Relaxed structures: RuAl(110) on Sr-ended SrZrO3(101) (orthorhombic perovskite structure)

The metal film is strained to fit the substrate, and the learned potential PET-MAD placed it. DFT then relaxed the substrate's upper half and the film's two nearest planes, with the rest of the film rigid.

The substrate's slab alone (24 O, 8 Sr and 8 Zr atoms), relaxed in r2SCAN+rVV10:
40
Lattice="0 -8.1875 0 8.2028 0 0 0 0 26.6218" pbc="T T F"
O 4.224 -6.146 5.5
O 2.16 -3.95 5.731
O 8.1 -2.052 5.691
O 2.164 -0.163 5.724
Zr 4.196 -8.124 5.964
Zr 4.192 -4.167 5.963
Zr 0.12 -4.082 5.985
Zr 0.126 -0.016 5.985
O 4.343 -2.051 6.148
O 0.217 -6.143 6.199
O 6.255 -8.082 6.282
O 6.255 -4.208 6.287
Sr 2.253 -2.051 7.576
Sr 6.393 -2.047 7.815
O 3.889 -7.863 7.914
O 3.889 -4.418 7.914
O 0.383 -3.769 7.916
O 0.383 -0.325 7.916
Sr 6.082 -6.141 8.014
Sr 2.035 -6.141 8.07
O 7.948 -6.14 9.675
O 3.722 -2.046 9.722
O 6.225 -3.711 9.774
O 6.225 -0.382 9.774
Zr 4.165 -8.186 10.015
Zr 0.083 -4.069 10.03
Zr 4.166 -4.094 10.015
Zr 0.083 -0.024 10.031
O 2.116 -7.762 10.214
O 4.606 -6.14 10.169
O 2.116 -4.515 10.215
O 0.362 -2.046 10.442
Sr 2.435 -2.048 11.838
Sr 6.214 -2.046 11.777
Sr 6.317 -6.14 11.894
O 8.085 -7.814 12.032
Sr 1.788 -6.14 11.982
O 8.084 -4.464 12.033
O 4.311 -3.724 12.006
O 4.31 -0.369 12.006

The strained film alone (24 Al and 24 Ru atoms), relaxed in r2SCAN+rVV10:
48
Lattice="0 -8.1875 0 8.2028 0 0 0 0 26.6218" pbc="T T F"
Al 0.837 -6.495 14.057
Al 3.571 -6.495 14.057
Al 6.305 -6.495 14.057
Al 0.837 -2.401 14.057
Al 3.571 -2.401 14.057
Al 6.305 -2.401 14.057
Ru 2.204 -4.449 14.159
Ru 4.938 -4.449 14.159
Ru 7.672 -4.449 14.159
Ru 2.204 -0.355 14.159
Ru 4.938 -0.355 14.159
Ru 7.672 -0.355 14.159
Ru 2.203 -6.497 16.299
Ru 4.937 -6.497 16.299
Ru 7.671 -6.497 16.299
Al 0.836 -4.451 16.343
Al 3.57 -4.451 16.343
Al 6.304 -4.451 16.343
Ru 2.203 -2.404 16.299
Ru 4.937 -2.404 16.299
Ru 7.671 -2.404 16.299
Al 0.836 -0.357 16.343
Al 3.57 -0.357 16.343
Al 6.304 -0.357 16.343
Al 0.835 -6.498 18.485
Al 3.569 -6.498 18.485
Al 6.303 -6.498 18.485
Ru 2.202 -4.451 18.485
Ru 4.936 -4.451 18.485
Ru 7.67 -4.451 18.485
Al 0.835 -2.404 18.485
Al 3.569 -2.404 18.485
Al 6.303 -2.404 18.485
Ru 2.202 -0.357 18.485
Ru 4.936 -0.357 18.485
Ru 7.67 -0.357 18.485
Ru 2.202 -6.498 20.591
Ru 4.936 -6.498 20.591
Ru 7.67 -6.498 20.591
Al 0.835 -4.451 20.591
Al 3.569 -4.451 20.591
Al 6.303 -4.451 20.591
Ru 2.202 -2.404 20.591
Ru 4.936 -2.404 20.591
Ru 7.67 -2.404 20.591
Al 0.835 -0.357 20.591
Al 3.569 -0.357 20.591
Al 6.303 -0.357 20.591
